Relaxed structures: AlAs0.375P0.625/AlAs0.5625P0.4375 on GaAs(001)

Each layer is strained to the substrate's lattice, and an alloy is one quasirandom cell.

A superlattice of the two layers (Al48As26P22), relaxed in r2SCAN:
96
Lattice="7.9917 0 0 0 7.9917 0 0 0 32.7548" pbc="T T T"
Al 4.052 4.045 0.659
Al 7.936 3.999 0.672
Al 4.043 7.944 0.676
Al 7.946 7.989 0.689
As 1.999 4.011 2.016
P 5.994 4.011 2.043
As 1.999 7.977 2.037
P 5.994 7.977 2.047
Al 5.988 1.999 3.345
Al 2.004 2.002 3.406
Al 6.032 5.993 3.389
Al 1.957 5.989 3.451
As 4.011 2 4.791
As 7.977 2 4.776
As 4.009 5.992 4.788
P 7.977 5.992 4.775
Al 7.986 4.043 6.14
Al 7.986 7.944 6.138
Al 4.001 3.999 6.194
Al 4 7.988 6.192
P 1.981 4.01 7.48
P 6.01 4.01 7.477
P 1.981 7.978 7.479
P 6.01 7.977 7.477
Al 1.949 1.998 8.776
Al 6.041 1.999 8.758
Al 1.994 5.993 8.819
Al 5.998 5.993 8.801
As 4.007 1.999 10.125
P 7.979 1.999 10.125
P 4.009 5.992 10.122
P 7.98 5.992 10.123
Al 7.952 3.999 11.438
Al 7.948 7.988 11.43
Al 4.038 4.044 11.486
Al 4.041 7.943 11.479
As 1.982 4.011 12.831
P 6.012 4.01 12.817
As 1.982 7.976 12.811
P 6.013 7.977 12.814
Al 6.004 1.997 14.114
Al 1.99 1.987 14.2
Al 1.943 6.004 14.244
Al 6.047 5.995 14.158
As 4.022 1.987 15.553
As 7.967 1.988 15.579
As 4.019 6.004 15.551
P 7.966 6.004 15.575
Al 4.006 3.998 16.938
Al 7.982 4.045 16.925
Al 7.942 7.943 16.963
Al 4.045 7.988 16.976
As 1.998 4.011 18.337
As 5.995 4.009 18.34
As 1.997 7.977 18.335
P 5.994 7.975 18.338
Al 1.992 1.995 19.727
Al 6 1.954 19.674
Al 5.956 6.034 19.719
Al 2.04 5.996 19.772
As 4.017 1.992 21.102
As 7.97 1.991 21.118
P 4.019 6.001 21.101
As 7.972 6 21.114
Al 4.047 4.044 22.462
Al 7.939 3.999 22.517
Al 4.041 7.944 22.471
Al 7.945 7.989 22.526
As 2.014 4.011 23.85
P 5.976 4.01 23.857
As 2.014 7.977 23.851
P 5.976 7.978 23.858
Al 2.048 1.992 25.231
Al 5.946 1.998 25.155
Al 5.989 5.994 25.198
Al 2.001 6 25.274
P 7.97 6.002 26.549
P 4.019 1.991 26.552
As 7.971 1.991 26.552
P 4.017 6.001 26.55
Al 4.005 3.999 27.846
Al 7.983 4.045 27.895
Al 7.944 7.944 27.927
Al 4.042 7.988 27.879
As 2.016 4.011 29.275
As 5.976 4.01 29.277
As 2.015 7.977 29.271
P 5.976 7.976 29.268
Al 5.984 1.953 30.606
Al 2.007 1.995 30.664
Al 2.054 5.998 30.708
Al 5.941 6.037 30.651
As 7.968 1.99 32.032
As 7.97 6.002 32.029
As 4.019 1.99 32.057
P 4.021 6.003 32.055
